Relaxed surfaces of Sc5Hf5Ge6 (Amm2)

Miller indices refer to the conventional cell with roughly a = 5.7 Å, b = 13.7 Å, c = 7.9 Å. A slab's termination, or an adsorbate's site, needn't be the most stable one. Unless it was free, the lattice is the bulk crystal's, which may come from another functional.

A (011) slab (12 Ge, 10 Hf and 10 Sc atoms), relaxed in r2SCAN+rVV10 with the first 12 atoms held:
32
Lattice="5.6751 0 0 0 7.9507 0 0 0 27.0855" pbc="T T F"
Sc 0 0.006 11.016
Hf 2.838 5.998 11.002
Sc 2.838 0.965 12.696
Ge 0 2.139 12.705
Ge 2.838 3.872 12.709
Sc 0 5.027 12.703
Sc 0 0.001 14.394
Sc 2.838 5.999 14.376
Hf 1.422 2.995 15.011
Hf 4.253 2.995 15.011
Ge 2.838 0.574 15.39
Ge 0 5.417 15.396
Sc 2.838 1.902 7.671
Sc 0 4.139 7.667
Hf 1.423 6.998 8.226
Hf 4.252 6.998 8.226
Ge 0 1.491 8.263
Ge 2.838 4.551 8.305
Ge 2.838 0.592 10.085
Ge 0 5.446 10.083
Hf 1.425 3.025 10.351
Hf 4.25 3.025 10.351
Ge 0 1.484 16.969
Ge 2.838 4.538 16.977
Hf 1.42 6.992 17.29
Hf 4.255 6.992 17.29
Hf 2.838 1.959 17.791
Sc 0 4.03 17.843
Ge 0 6.037 19.548
Ge 2.838 0.036 19.587
Sc 0 0.788 19.616
Sc 2.838 5.273 19.624

A (231) slab (30 Ge, 25 Hf and 25 Sc atoms), relaxed in r2SCAN+rVV10 with the first 22 atoms held:
80
Lattice="9.7683 0 0 0.0261 13.7524 0 0 0 25.5413" pbc="T T F"
Hf 6.486 3.487 11.043
Sc 6.486 6.861 11.047
Ge 1.507 5.19 11.113
Ge 4.995 12.069 12.119
Sc -0.001 0.001 12.182
Sc 0.021 10.375 12.18
Ge 4.416 2.503 12.519
Ge 4.43 7.873 12.517
Sc 4.111 5.179 12.74
Hf 6.505 0.617 12.764
Hf 1.615 2.899 12.78
Sc 8.925 5.185 12.79
Hf 1.638 7.493 12.77
Hf 6.508 9.776 12.774
Ge 8.595 2.502 13.022
Ge 8.608 7.878 13.021
Hf 3.264 10.36 13.352
Ge 8.053 12.063 13.422
Sc 3.263 13.734 13.357
Ge 1.746 5.189 14.429
Sc 6.541 3.496 14.49
Sc 6.545 6.874 14.492
Ge 1.791 12.061 7.645
Sc 6.553 0.037 7.784
Ge 0.956 2.504 7.827
Sc 6.663 10.365 7.799
Ge 1.001 7.891 7.865
Hf 2.998 0.688 8.113
Hf 3.031 9.694 8.101
Hf 8.029 2.841 8.151
Sc 0.841 5.196 8.243
Hf 8.053 7.587 8.157
Ge 5.28 2.46 8.292
Ge 5.305 7.942 8.257
Sc 5.579 5.187 8.36
Ge 4.701 12.061 8.713
Hf 9.787 10.354 8.826
Sc 9.756 13.74 8.764
Ge 8.138 5.197 9.605
Sc 3.218 6.943 9.821
Sc 3.227 3.449 9.856
Ge 7.651 0.997 10.231
Ge 7.665 9.388 10.252
Hf 4.842 0.612 10.417
Hf 4.859 9.787 10.423
Hf 9.694 2.954 10.482
Hf 9.71 7.452 10.491
Sc 2.39 12.062 10.49
Sc 7.359 12.062 10.491
Ge 2.034 1.007 10.711
Ge 2.064 9.376 10.723
Ge 1.206 1.004 14.822
Ge 1.218 9.362 14.834
Sc 5.691 12.052 15.037
Hf 8.166 0.585 15.124
Hf 3.313 2.954 15.061
Hf 3.323 7.413 15.063
Hf 8.154 9.803 15.143
Sc 0.921 12.05 15.05
Ge 5.364 0.988 15.317
Ge 5.326 9.374 15.259
Hf 0.019 3.438 15.67
Sc 0.049 6.904 15.71
Ge 4.907 5.183 16.003
Sc 3.269 0.002 16.796
Sc 3.306 10.368 16.803
Ge 8.421 12.071 16.87
Sc 7.556 5.171 17.182
Ge 7.742 2.442 17.271
Sc 2.338 5.186 17.277
Ge 7.768 7.944 17.311
Hf 0.232 0.737 17.418
Hf 4.982 2.799 17.407
Hf 5.027 7.604 17.409
Hf 0.245 9.679 17.433
Hf 6.463 10.345 17.61
Ge 2.26 2.516 17.671
Ge 2.298 7.873 17.689
Sc 6.466 13.744 17.77
Ge 1.394 12.071 17.898

A (010) slab (12 Ge, 10 Hf and 10 Sc atoms), relaxed in r2SCAN+rVV10 with the first 12 atoms held:
32
Lattice="5.6751 0 0 0 7.9346 0 0 0 27.0969" pbc="T T F"
Sc 0 1.044 11.017
Sc 2.838 2.979 11.023
Hf 2.838 0.055 12.707
Sc 0 3.969 12.707
Ge 2.838 5.118 12.707
Ge 0 6.856 12.707
Sc 0 1.044 14.397
Sc 2.838 2.979 14.39
Hf 1.422 5.997 14.993
Hf 4.253 5.997 14.993
Ge 2.838 0.473 15.402
Ge 0 3.572 15.403
Sc 0 4.88 7.661
Sc 2.838 7.117 7.656
Hf 1.418 2.039 8.194
Hf 4.257 2.039 8.194
Ge 2.838 4.473 8.233
Ge 0 7.525 8.268
Ge 2.838 0.493 10.073
Ge 0 3.558 10.08
Hf 1.42 5.996 10.338
Hf 4.255 5.996 10.338
Ge 2.838 4.481 16.947
Ge 0 7.523 16.986
Hf 1.424 2.043 17.322
Hf 4.251 2.043 17.322
Sc 0 4.989 17.81
Sc 2.838 6.995 17.841
Hf 2.838 3.637 19.527
Sc 0 0.376 19.641
Ge 2.838 0.99 19.613
Ge 0 3.073 19.609

A (101) slab (30 Ge, 25 Hf and 25 Sc atoms), relaxed in r2SCAN+rVV10 with the first 22 atoms held:
80
Lattice="9.7552 0 0 0 13.7802 0 0 0 25.529" pbc="T T F"
Sc 8.906 5.2 11.043
Sc 8.906 8.58 11.043
Ge 3.942 6.89 11.105
Ge 7.406 0 12.116
Sc 2.455 1.683 12.169
Sc 2.455 12.097 12.169
Ge 6.85 4.194 12.514
Ge 6.85 9.586 12.514
Sc 6.527 6.89 12.745
Hf 8.932 2.287 12.774
Hf 4.05 4.603 12.768
Hf 1.606 6.89 12.775
Hf 4.05 9.177 12.768
Hf 8.932 11.494 12.774
Ge 1.266 4.195 13.019
Ge 1.266 9.585 13.019
Ge 0.715 0 13.413
Sc 5.679 1.69 13.351
Sc 5.679 12.09 13.351
Ge 4.179 6.89 14.424
Sc 8.983 5.207 14.477
Sc 8.983 8.573 14.477
Ge 4.317 0 7.67
Sc 8.971 1.744 7.777
Ge 3.357 4.2 7.826
Ge 3.357 9.58 7.826
Sc 8.971 12.036 7.777
Hf 5.438 2.425 8.126
Hf 5.438 11.356 8.126
Ge 7.684 4.175 8.219
Hf 0.657 4.621 8.152
Sc 3.231 6.89 8.235
Hf 0.657 9.159 8.152
Ge 7.684 9.605 8.219
Hf 8.062 6.89 8.459
Ge 7.076 0 8.712
Sc 2.44 1.692 8.778
Sc 2.44 12.088 8.778
Ge 0.836 6.89 9.736
Sc 5.65 5.162 9.824
Sc 5.65 8.618 9.824
Ge 0.324 2.694 10.2
Ge 0.324 11.086 10.2
Hf 7.274 2.281 10.404
Hf 7.274 11.5 10.404
Hf 4.831 0 10.501
Sc 9.754 0 10.461
Hf 2.37 4.629 10.495
Hf 2.37 9.151 10.495
Ge 4.484 2.698 10.726
Ge 4.484 11.083 10.726
Ge 3.64 2.707 14.826
Ge 3.64 11.073 14.826
Hf 8.119 0 15.045
Sc 3.318 0 15.063
Hf 0.825 2.28 15.123
Hf 5.745 4.651 15.053
Hf 5.745 9.129 15.053
Hf 0.825 11.5 15.123
Ge 7.774 2.692 15.308
Ge 7.774 11.088 15.308
Sc 2.479 5.164 15.705
Sc 2.479 8.617 15.705
Ge 7.336 6.89 15.869
Ge 1.012 0 16.816
Sc 5.705 1.702 16.782
Sc 5.705 12.078 16.782
Sc 0.141 6.89 17.2
Hf 4.891 6.89 17.16
Ge 0.42 4.139 17.293
Ge 0.42 9.641 17.293
Hf 2.665 2.391 17.421
Hf 7.425 4.557 17.386
Hf 7.425 9.224 17.386
Hf 2.665 11.39 17.421
Sc 8.861 1.714 17.726
Ge 4.702 4.24 17.699
Ge 4.702 9.54 17.699
Sc 8.861 12.066 17.726
Ge 3.844 0 17.898

A (151) slab (30 Ge, 25 Hf and 25 Sc atoms), relaxed in r2SCAN+rVV10 with the first 24 atoms held:
80
Lattice="9.7552 0 0 3.376 13.4403 0 0 0 26.1667" pbc="T T F"
Hf 2.553 8.284 11.122
Sc 7.377 2.327 11.286
Hf 4.125 3.128 11.502
Ge 5.725 11.998 11.568
Ge 12.416 10.884 12.233
Hf 10.653 6.297 12.308
Sc 7.375 7.126 12.516
Hf 2.479 1.152 12.682
Ge 9.434 1.579 12.904
Ge 6.207 4.329 13.006
Sc 10.676 12.815 13.04
Sc 4.15 6.108 13.116
Hf 4.997 9.45 13.089
Sc 9.831 9.476 13.073
Ge 5.262 1.145 13.161
Ge 2.035 3.896 13.266
Hf 9.007 4.321 13.488
Sc 7.452 11.804 13.652
Ge 2.424 8.034 13.934
Hf 4.2 12.605 13.868
Ge 9.115 6.921 14.599
Hf 7.352 2.334 14.674
Sc 4.074 3.163 14.882
Hf 12.308 10.629 15.048
Ge 5.866 5.332 7.603
Hf 4.126 0.972 7.773
Sc 0.82 1.52 7.832
Hf 9.001 9.424 8.047
Ge 6.261 9.407 8.173
Sc 3.421 3.914 8.283
Ge 3.257 12.376 8.261
Hf 8.058 3.915 8.433
Sc 4.193 7.344 8.375
Ge 11.71 8.958 8.437
Ge 8.766 12.08 8.372
Sc 7.461 0.584 8.491
Hf 5.995 12.157 8.699
Sc 10.548 6.33 8.891
Hf 7.451 7.077 9.042
Ge 5.69 2.585 9.238
Hf 4.172 10.256 9.786
Ge 2.549 1.377 9.92
Sc 10.729 11.116 10.064
Hf 5.77 5.173 10.394
Ge 2.912 5.509 10.455
Ge 9.519 8.324 10.605
Sc 0.033 0.005 10.738
Hf 4.947 -0.001 10.738
Sc 0.85 3.345 10.657
Ge 8.558 5.111 10.788
Sc 7.469 10.069 10.781
Ge 5.352 7.902 10.901
Ge 9.489 11.015 15.262
Ge 2.911 0.347 15.416
Hf 1.65 5.496 15.425
Sc 6.506 5.523 15.407
Sc 7.373 8.868 15.37
Sc 0.86 2.141 15.503
Ge 5.331 10.592 15.571
Ge 11.94 13.398 15.69
Hf 5.72 0.299 15.77
Sc 4.11 7.826 16.076
Ge 8.89 4.102 16.235
Hf 10.673 8.646 16.379
Ge 5.74 2.872 16.947
Hf 7.455 11.828 17.175
Sc 4.26 12.576 17.268
Hf 8.825 6.754 17.455
Sc 3.96 4.94 17.596
Ge 3.164 9.927 17.719
Sc 3.383 1.53 17.824
Hf 8.06 1.603 17.806
Ge 6.058 6.818 17.797
Sc 10.713 11.558 17.776
Ge 1.814 6.541 17.948
Ge 8.61 9.492 18.019
Hf 5.888 9.47 18.123
Sc 10.517 4.007 18.353
Hf 7.316 4.46 18.411
Ge 5.747 0.155 18.539

A (053) slab (36 Ge, 30 Hf and 30 Sc atoms), relaxed in r2SCAN+rVV10 with the first 42 atoms held:
96
Lattice="5.6751 0 0 0 28.6488 0 0 0 28.7139" pbc="T T F"
Ge 0 25.155 11.819
Sc 2.838 13.537 12.095
Sc 0 27.844 12.18
Ge 2.838 16.233 12.473
Sc 0 4.474 12.612
Hf 2.838 25.94 12.636
Hf 1.422 22.91 12.783
Hf 4.253 22.91 12.783
Ge 2.838 3.354 12.896
Ge 2.838 20.455 12.981
Ge 0 13.218 13.225
Ge 0 1.672 13.308
Hf 1.422 10.774 13.433
Hf 4.253 10.774 13.433
Sc 2.838 0.53 13.581
Sc 0 7.719 13.552
Ge 0 17.436 13.727
Sc 2.838 5.819 14.004
Sc 0 20.126 14.088
Ge 2.838 8.515 14.382
Hf 2.838 18.221 14.545
Sc 0 25.405 14.52
Hf 1.422 15.192 14.691
Hf 4.253 15.192 14.691
Ge 2.838 24.285 14.804
Ge 2.838 12.737 14.889
Ge 0 5.5 15.133
Ge 0 22.602 15.216
Hf 1.422 3.055 15.341
Hf 4.253 3.055 15.341
Sc 0 0.001 15.461
Sc 2.838 21.461 15.489
Ge 0 9.718 15.635
Sc 2.838 26.75 15.912
Sc 0 12.407 15.996
Ge 2.838 0.797 16.29
Sc 0 17.687 16.429
Hf 2.838 10.503 16.453
Hf 1.422 7.474 16.599
Hf 4.253 7.474 16.599
Ge 2.838 16.567 16.712
Ge 2.838 5.019 16.797
Ge 0 7.775 7.352
Hf 1.388 5.47 7.808
Hf 4.287 5.47 7.808
Sc 0 2.452 7.924
Ge 2.838 3.036 8.421
Sc 2.838 0.282 8.467
Hf 1.386 9.481 8.96
Hf 4.289 9.481 8.96
Ge 0 0.005 9.13
Ge 2.838 7.202 9.356
Hf 1.423 26.265 9.68
Hf 4.252 26.265 9.68
Sc 0 23.323 9.837
Ge 0 4.259 9.959
Sc 0 6.89 10.367
Sc 2.838 21.179 10.37
Ge 2.838 23.897 10.387
Hf 2.838 4.939 10.724
Sc 0 11.995 10.717
Hf 1.426 1.967 10.801
Hf 4.249 1.967 10.801
Ge 2.838 11.163 10.808
Ge 0 20.923 11.111
Ge 2.838 28.191 11.127
Ge 0 9.34 11.431
Hf 1.425 18.515 11.565
Hf 4.25 18.515 11.565
Sc 2.838 8.288 11.728
Sc 0 15.575 11.707
Ge 0 14.849 17.049
Ge 0 26.453 17.018
Hf 1.425 24.02 17.277
Hf 4.25 24.02 17.277
Sc 2.838 13.899 17.365
Sc 0 21.037 17.536
Ge 0 2.061 17.594
Sc 2.838 19.042 17.645
Sc 0 4.742 17.854
Ge 2.838 21.669 18.115
Hf 2.838 2.752 18.27
Sc 0 9.806 18.381
Hf 1.422 28.408 18.505
Hf 4.253 28.408 18.505
Ge 2.838 8.954 18.581
Ge 2.838 25.957 18.886
Ge 0 7.124 18.994
Sc 2.838 6.308 19.248
Ge 0 23.04 19.56
Sc 0 25.69 19.731
Hf 2.838 23.492 19.959
Sc 0 2.036 20.327
Ge 2.838 1.347 20.47
Ge 0 28.032 20.94
Sc 2.838 27.443 21.201

A (100) slab (12 Ge, 10 Hf and 10 Sc atoms), relaxed in r2SCAN+rVV10 with the first 16 atoms held:
32
Lattice="7.9507 0 0 3.9914 6.8762 0 0 0 24.9277" pbc="T T F"
Sc 5.999 0.017 10.338
Ge 3.872 1.684 10.338
Sc 8.916 1.697 10.338
Hf 5.998 3.391 10.338
Ge 8.542 4.373 10.338
Ge 4.566 5.879 10.338
Hf 3.023 3.976 11.753
Hf 6.986 6.258 11.753
Ge 2.139 1.688 13.175
Sc 5.027 1.69 13.175
Sc 7.957 3.377 13.175
Ge 5.433 4.373 13.175
Ge 9.408 5.873 13.175
Sc 3.992 6.875 13.175
Hf 3.023 3.976 14.598
Hf 6.986 6.258 14.598
Ge 2.073 1.685 7.56
Sc 4.92 1.691 7.611
Sc 8.009 3.47 7.611
Ge 5.462 4.321 7.568
Ge 9.444 5.929 7.56
Sc 4.049 6.776 7.587
Hf 3.012 3.974 8.79
Hf 6.993 6.266 8.79
Sc 1.061 1.708 15.827
Hf 5.933 3.504 15.848
Sc 9.933 6.816 15.827
Ge 4.511 5.973 15.951
Ge 3.855 1.631 16.267
Ge 8.596 4.361 16.267
Hf 3.286 4.02 17.342
Hf 6.816 6.052 17.342

A (142) slab (30 Ge, 25 Hf and 25 Sc atoms), relaxed in r2SCAN+rVV10 with the first 24 atoms held:
80
Lattice="9.7683 0 0 -3.3715 13.4319 0 0 0 26.1527" pbc="T T F"
Hf -1.708 8.996 11.102
Sc 6.519 1.527 11.281
Hf 3.256 0.712 11.513
Ge 1.481 5.292 11.559
Ge -1.577 6.41 12.229
Hf 6.407 10.986 12.288
Hf 3.163 10.19 12.495
Hf 1.612 2.691 12.692
Ge 8.582 2.279 12.895
Sc 6.46 4.495 13.029
Ge 1.975 12.96 13.002
Ge 4.404 2.715 13.148
Sc 5.602 7.82 13.062
Sc 0.788 7.867 13.082
Sc -0.079 11.19 13.107
Ge -2.204 13.391 13.259
Hf 4.763 12.964 13.467
Sc 3.222 5.495 13.646
Hf -0.041 4.68 13.878
Ge -1.816 9.26 13.923
Ge 4.894 10.378 14.594
Hf 6.482 1.522 14.652
Hf 3.238 0.726 14.86
Hf 8.083 6.659 15.057
Ge 1.586 11.935 7.635
Hf 3.197 2.87 7.736
Hf 0.031 2.425 7.929
Hf 4.77 7.829 8.072
Ge 2.016 7.867 8.146
Ge -0.995 4.933 8.25
Sc -0.883 13.388 8.259
Sc 3.901 13.414 8.323
Ge 4.552 5.168 8.352
Ge 7.487 8.3 8.43
Sc -0.062 9.93 8.36
Sc 6.612 3.297 8.515
Hf 1.751 5.129 8.688
Sc 6.349 10.908 8.913
Hf 3.166 10.183 9.026
Ge 4.828 1.234 9.168
Hf -0.067 7.043 9.777
Ge 1.711 2.49 9.96
Hf 6.477 6.237 10.093
Hf 1.523 12.103 10.396
Ge -1.33 11.782 10.454
Sc -0.019 0.523 10.644
Ge 5.261 8.984 10.621
Sc -0.843 3.879 10.74
Sc 4.111 3.906 10.738
Ge 4.317 12.168 10.743
Sc 3.217 7.244 10.783
Ge 1.112 9.391 10.904
Ge 5.268 6.297 15.254
Ge 2.057 3.483 15.376
Sc 3.169 8.442 15.351
Sc -2.558 11.826 15.416
Sc 2.287 11.768 15.395
Sc -0.001 1.714 15.483
Ge 1.108 6.726 15.536
Hf 4.849 3.579 15.74
Ge 7.697 3.884 15.676
Sc -0.138 9.458 16.093
Ge 4.665 13.185 16.22
Hf 6.451 8.627 16.403
Ge 4.888 1.077 17.009
Hf 3.148 5.475 17.102
Hf 0.055 4.727 17.157
Hf 4.609 10.516 17.494
Sc -0.232 12.411 17.571
Ge -1.041 7.276 17.724
Sc 2.422 2.369 17.817
Sc 6.463 5.703 17.777
Ge 1.827 10.499 17.8
Sc 7.289 2.336 17.891
Ge -2.409 10.755 17.888
Ge 4.377 7.776 18.016
Hf 1.656 7.838 18.095
Sc 6.314 13.267 18.344
Hf 3.1 12.825 18.371
Ge 4.793 3.696 18.478

A (012) slab (36 Ge, 30 Hf and 30 Sc atoms), relaxed in r2SCAN+rVV10 with the first 42 atoms held:
96
Lattice="5.6751 0 0 0 28.6799 0 0 0 28.7084" pbc="T T F"
Ge 2.838 9.342 11.822
Sc 0 20.962 12.114
Hf 2.838 6.636 12.165
Ge 0 18.261 12.479
Sc 2.838 1.344 12.603
Sc 0 8.534 12.648
Hf 1.422 11.607 12.79
Hf 4.253 11.607 12.79
Ge 0 2.482 12.894
Ge 0 14.041 12.982
Ge 2.838 21.279 13.219
Ge 2.838 4.162 13.313
Hf 1.422 23.72 13.431
Hf 4.253 23.72 13.431
Sc 2.838 26.789 13.535
Sc 0 5.286 13.583
Ge 2.838 17.06 13.728
Sc 0 0 14.02
Hf 2.838 14.355 14.072
Ge 0 25.98 14.386
Sc 2.838 9.063 14.51
Sc 0 16.253 14.554
Hf 1.422 19.325 14.696
Hf 4.253 19.325 14.696
Ge 0 10.2 14.8
Ge 0 21.76 14.888
Ge 2.838 0.318 15.125
Ge 2.838 11.881 15.219
Hf 1.422 2.759 15.337
Hf 4.253 2.759 15.337
Sc 2.838 5.828 15.441
Sc 0 13.004 15.49
Ge 2.838 24.779 15.634
Sc 0 7.719 15.927
Hf 2.838 22.074 15.978
Ge 0 5.019 16.292
Sc 2.838 16.782 16.416
Sc 0 23.972 16.461
Hf 1.422 27.044 16.602
Hf 4.253 27.044 16.602
Ge 0 17.919 16.706
Ge 0 0.799 16.795
Ge 2.838 26.769 7.377
Hf 1.462 0.4 7.825
Hf 4.214 0.4 7.825
Sc 2.838 3.401 7.937
Ge 0 2.837 8.395
Sc 0 5.576 8.471
Hf 1.456 25.059 8.982
Hf 4.219 25.059 8.982
Ge 2.838 5.845 9.18
Ge 0 27.343 9.359
Hf 1.421 8.246 9.682
Hf 4.254 8.246 9.682
Sc 2.838 11.179 9.848
Ge 2.838 1.605 9.974
Hf 2.838 27.62 10.348
Ge 0 10.614 10.353
Sc 0 13.323 10.373
Sc 0 0.891 10.747
Sc 2.838 22.509 10.714
Hf 1.425 3.906 10.816
Hf 4.251 3.906 10.816
Ge 0 23.345 10.807
Ge 0 6.317 11.133
Ge 2.838 13.572 11.151
Ge 2.838 25.158 11.448
Hf 1.42 15.992 11.568
Hf 4.255 15.992 11.568
Sc 2.838 18.92 11.706
Sc 0 26.2 11.723
Ge 2.838 8.031 16.98
Ge 2.838 19.653 17.092
Hf 1.422 10.461 17.256
Hf 4.253 10.461 17.256
Sc 0 20.567 17.375
Sc 2.838 13.485 17.498
Ge 2.838 3.781 17.613
Sc 0 15.419 17.697
Hf 2.838 1.077 17.79
Ge 0 12.767 18.125
Sc 0 3.056 18.306
Sc 2.838 24.744 18.395
Hf 1.423 6.12 18.498
Hf 4.252 6.12 18.498
Ge 0 25.587 18.545
Ge 0 8.581 18.878
Ge 2.838 27.429 19.045
Sc 0 28.208 19.248
Ge 2.838 11.48 19.533
Hf 2.838 8.825 19.63
Sc 0 11.015 20.104
Sc 2.838 3.901 20.358
Ge 0 4.579 20.436
Ge 2.838 6.553 20.989
Sc 0 7.122 21.193

A (113) slab (30 Ge, 25 Hf and 25 Sc atoms), relaxed in r2SCAN+rVV10 with the first 24 atoms held:
80
Lattice="9.7683 0 0 3.3454 13.4479 0 0 0 26.1462" pbc="T T F"
Hf 8.153 0.972 11.111
Sc 6.579 8.46 11.263
Hf 3.312 9.294 11.505
Ge 1.551 4.7 11.561
Ge 8.261 3.578 12.224
Hf 9.855 12.44 12.289
Sc 6.573 13.257 12.5
Hf 11.428 7.304 12.689
Ge 8.635 7.717 12.885
Sc 5.657 2.174 13.048
Sc 6.52 5.509 13.04
Ge 5.401 10.471 12.999
Sc 0.843 2.135 13.079
Ge 4.457 7.287 13.148
Hf 3.33 12.243 13.087
Ge 10.99 10.039 13.256
Hf 8.202 10.45 13.473
Sc 3.282 4.49 13.625
Ge 8.022 0.73 13.923
Hf 9.783 5.325 13.867
Ge 8.309 13.056 14.585
Hf 6.558 8.47 14.651
Sc 3.276 9.288 14.862
Hf 8.131 3.335 15.051
Ge 5.017 11.544 7.634
Hf 3.347 7.119 7.755
Sc 9.795 7.569 7.823
Ge 2.073 2.142 8.119
Hf 4.797 2.158 8.073
Ge 8.778 5.033 8.25
Sc 7.267 10.005 8.333
Sc 2.619 10.062 8.27
Sc 9.776 0.072 8.373
Ge 7.535 1.679 8.445
Ge 4.616 4.818 8.374
Hf 6.665 6.68 8.633
Hf 1.82 4.856 8.676
Sc 9.767 12.52 8.913
Hf 6.587 13.279 9.05
Ge 4.906 8.741 9.194
Hf 9.797 2.954 9.785
Ge 11.531 7.509 9.911
Sc 6.566 3.793 10.077
Hf 4.951 11.315 10.396
Ge 11.87 11.65 10.459
Ge 5.356 1.018 10.611
Sc 9.815 9.482 10.648
Sc 9.011 6.137 10.725
Ge 7.752 11.265 10.731
Hf 3.293 2.75 10.75
Sc 4.141 6.077 10.763
Ge 1.182 0.59 10.914
Ge 5.315 3.698 15.211
Sc 3.228 1.564 15.362
Ge 2.108 6.489 15.394
Sc 10.617 11.623 15.41
Sc 5.683 11.681 15.371
Ge 1.15 3.289 15.549
Hf 9.816 8.28 15.467
Ge 7.767 6.106 15.683
Hf 4.923 6.411 15.743
Sc 9.687 0.519 16.079
Ge 8.082 10.248 16.217
Hf 6.51 1.371 16.398
Ge 4.944 8.948 16.975
Hf 3.264 4.493 17.108
Sc 9.862 5.272 17.254
Hf 8.026 12.918 17.477
Hf 6.538 4.291 17.63
Sc 3.186 11.053 17.592
Ge 8.721 2.659 17.772
Sc 2.546 7.649 17.796
Ge 5.254 12.948 17.779
Sc 7.315 7.681 17.87
Ge 10.773 12.679 17.893
Ge 4.457 2.214 18.031
Hf 1.713 2.149 18.083
Sc 9.771 10.117 18.287
Hf 6.509 10.619 18.356
Ge 4.877 6.211 18.517

A (071) slab (36 Ge, 30 Hf and 30 Sc atoms), relaxed in r2SCAN+rVV10 with the first 42 atoms held:
96
Lattice="5.6751 0 0 0 28.6131 0 0 0 28.7321" pbc="T T F"
Ge 0 13.477 11.82
Sc 2.838 25.057 12.106
Sc 0 10.78 12.187
Ge 2.838 22.381 12.484
Sc 0 5.511 12.621
Sc 2.838 12.657 12.66
Hf 1.422 15.732 12.801
Hf 4.253 15.732 12.801
Ge 2.838 6.627 12.898
Ge 2.838 18.169 12.985
Ge 0 25.389 13.232
Ge 0 8.313 13.316
Hf 1.422 27.841 13.418
Hf 4.253 27.841 13.418
Sc 0 2.265 13.557
Hf 2.838 9.413 13.589
Ge 0 21.178 13.73
Sc 2.838 4.145 14.017
Sc 0 18.481 14.098
Ge 2.838 1.469 14.395
Sc 0 13.212 14.532
Sc 2.838 20.358 14.57
Hf 1.422 23.433 14.712
Hf 4.253 23.433 14.712
Ge 2.838 14.328 14.809
Ge 2.838 25.87 14.896
Ge 0 4.477 15.143
Ge 0 16.014 15.227
Hf 1.422 6.929 15.329
Hf 4.253 6.929 15.329
Sc 0 9.966 15.468
Hf 2.838 17.114 15.5
Ge 0 0.266 15.641
Sc 2.838 11.846 15.927
Sc 0 26.183 16.008
Ge 2.838 9.17 16.306
Sc 0 20.913 16.443
Sc 2.838 28.059 16.481
Hf 1.422 2.521 16.622
Hf 4.253 2.521 16.622
Ge 2.838 22.029 16.719
Ge 2.838 4.958 16.807
Ge 0 2.245 7.35
Hf 1.383 4.555 7.801
Hf 4.292 4.555 7.801
Sc 0 7.549 7.938
Ge 2.838 6.986 8.366
Sc 2.838 9.72 8.466
Hf 1.392 0.546 8.96
Hf 4.283 0.546 8.96
Ge 0 9.994 9.152
Ge 2.838 2.836 9.35
Hf 1.418 12.397 9.662
Hf 4.257 12.397 9.662
Sc 0 15.318 9.847
Ge 0 5.734 9.969
Ge 2.838 14.755 10.34
Sc 0 3.097 10.375
Sc 2.838 17.454 10.375
Sc 0 26.608 10.718
Sc 2.838 5.029 10.763
Hf 1.42 8.044 10.806
Hf 4.255 8.044 10.806
Ge 2.838 27.469 10.83
Ge 2.838 10.467 11.131
Ge 0 17.705 11.138
Ge 0 0.649 11.431
Hf 1.421 20.12 11.553
Hf 4.254 20.12 11.553
Hf 2.838 1.66 11.718
Sc 0 23.036 11.718
Ge 0 12.175 17.023
Ge 0 23.757 17.11
Hf 1.423 14.615 17.257
Hf 4.252 14.615 17.257
Hf 2.838 24.628 17.279
Sc 0 17.642 17.483
Ge 0 7.93 17.626
Sc 2.838 19.516 17.687
Sc 0 5.264 17.823
Ge 2.838 16.9 18.15
Sc 2.838 7.183 18.305
Sc 0 0.284 18.429
Hf 1.428 10.26 18.544
Hf 4.247 10.26 18.544
Ge 2.838 0.984 18.596
Ge 2.838 12.742 18.879
Ge 0 2.941 19.069
Hf 2.838 3.571 19.148
Ge 0 15.635 19.478
Sc 0 13.011 19.725
Sc 2.838 15.154 20.119
Sc 0 8.085 20.386
Ge 2.838 8.61 20.487
Ge 0 10.716 21.03
Hf 2.838 11.157 21.082

A (021) slab (24 Ge, 20 Hf and 20 Sc atoms), relaxed in r2SCAN+rVV10 with the first 27 atoms held:
64
Lattice="5.6751 0 0 0 21.0173 0 0 0 26.9112" pbc="T T F"
Ge 0 8.983 11.232
Hf 1.422 1.555 11.382
Hf 4.253 1.555 11.382
Sc 2.838 13.176 11.548
Sc 2.838 7.87 11.608
Ge 2.838 15.895 11.68
Ge 2.838 20.146 11.802
Ge 0 12.96 12.702
Ge 0 17.207 12.819
Sc 0 4.197 12.886
Sc 0 19.918 12.935
Hf 1.422 10.545 13.131
Hf 4.253 10.545 13.131
Ge 2.838 3.108 13.27
Sc 0 7.514 13.528
Hf 2.838 18.063 13.563
Ge 0 1.47 13.833
Hf 1.422 15.06 13.983
Hf 4.253 15.06 13.983
Sc 2.838 5.663 14.15
Sc 2.838 0.357 14.209
Ge 2.838 8.382 14.281
Ge 2.838 12.633 14.403
Ge 0 5.447 15.304
Ge 0 9.694 15.42
Sc 0 12.405 15.536
Sc 0 17.702 15.487
Ge 0 6.983 7.36
Hf 1.385 4.717 8.002
Hf 4.29 4.717 8.002
Sc 0 1.741 8.436
Hf 1.387 8.858 8.775
Hf 4.288 8.858 8.775
Ge 2.838 2.371 8.883
Sc 2.838 20.664 9.134
Ge 2.838 6.605 9.347
Ge 0 20.456 9.89
Ge 0 3.743 10.269
Sc 0 11.54 10.3
Sc 0 6.413 10.416
Ge 2.838 10.691 10.477
Hf 1.425 18.094 10.565
Hf 4.25 18.094 10.565
Hf 2.838 4.498 10.964
Sc 0 15.172 10.976
Hf 1.426 3.058 15.76
Hf 4.249 3.058 15.76
Ge 2.838 16.605 15.856
Hf 2.838 10.507 16.088
Sc 0 0.112 16.283
Ge 0 14.929 16.368
Hf 1.424 7.53 16.582
Hf 4.251 7.53 16.582
Sc 2.838 19.154 16.577
Ge 2.838 0.794 16.807
Sc 2.838 14.027 16.756
Ge 2.838 5.13 17.191
Ge 0 2.29 18.122
Sc 0 4.944 18.071
Sc 0 10 18.149
Ge 2.838 9.281 18.39
Hf 2.838 2.774 18.483
Ge 0 7.403 19.031
Sc 2.838 6.815 19.361
